Relaxed structures: R3m MoS2(0001) on P42/mnm MgF2(101)

6 cells of MoS2(0001) on 2 of MgF2(101), with [10-10] along [10-1]; the film is strained by −0.2% and −3.8% in the plane and +1.4% along its normal. The learned potential PET-MAD placed the film on the substrate, for up to three pairs of terminations. DFT then relaxed up to 6 Å on each side of the interface, with the rest of the substrate held and the rest of the film rigid, and the same atoms of each slab alone.

The strained slab of R3m MoS2(0001) alone (24 Mo and 48 S atoms), relaxed in r2SCAN+rVV10:
72
Lattice="0 5.495 0 -9.1727 0 0 0 0 35.84" pbc="T T F"
S -6.691 2.598 7.024
S -3.634 2.597 7.024
S -0.576 2.597 7.024
S -8.22 5.345 7.024
S -5.163 5.345 7.024
S -2.104 5.345 7.024
Mo -8.221 1.671 8.596
Mo -5.163 1.67 8.595
Mo -2.105 1.671 8.595
Mo -6.692 4.418 8.595
Mo -3.635 4.418 8.595
Mo -0.577 4.418 8.595
S -6.692 2.599 10.167
S -3.634 2.599 10.167
S -0.577 2.599 10.167
S -8.221 5.348 10.166
S -5.162 5.347 10.167
S -2.105 5.347 10.167
S -6.692 0.8 13.204
S -3.634 0.8 13.204
S -0.577 0.8 13.204
S -8.221 3.547 13.204
S -5.163 3.547 13.204
S -2.106 3.547 13.204
Mo -6.692 2.621 14.777
Mo -3.635 2.621 14.777
Mo -0.577 2.621 14.777
Mo -8.221 5.368 14.777
Mo -5.163 5.368 14.777
Mo -2.106 5.368 14.777
S -6.692 0.799 16.349
S -3.634 0.799 16.349
S -0.577 0.799 16.349
S -8.22 3.547 16.349
S -5.163 3.547 16.349
S -2.105 3.547 16.349
S -8.221 1.716 19.493
S -5.163 1.716 19.493
S -2.106 1.716 19.493
S -6.692 4.463 19.493
S -3.634 4.463 19.493
S -0.577 4.463 19.493
Mo -6.692 0.789 21.066
Mo -3.635 0.789 21.066
Mo -0.577 0.789 21.066
Mo -8.221 3.537 21.066
Mo -5.163 3.537 21.066
Mo -2.106 3.537 21.066
S -8.22 1.715 22.638
S -5.163 1.715 22.638
S -2.105 1.715 22.638
S -6.692 4.463 22.638
S -3.634 4.463 22.638
S -0.577 4.463 22.638
S -6.697 2.673 25.672
S -3.639 2.673 25.672
S -0.582 2.673 25.672
S -8.226 5.42 25.672
S -5.168 5.42 25.672
S -2.11 5.42 25.672
Mo -8.226 1.744 27.244
Mo -5.169 1.744 27.244
Mo -2.111 1.744 27.244
Mo -6.698 4.491 27.244
Mo -3.64 4.491 27.244
Mo -0.583 4.491 27.244
S -6.697 2.67 28.817
S -3.639 2.67 28.817
S -0.582 2.67 28.817
S -8.226 5.418 28.817
S -5.168 5.418 28.817
S -2.11 5.418 28.817
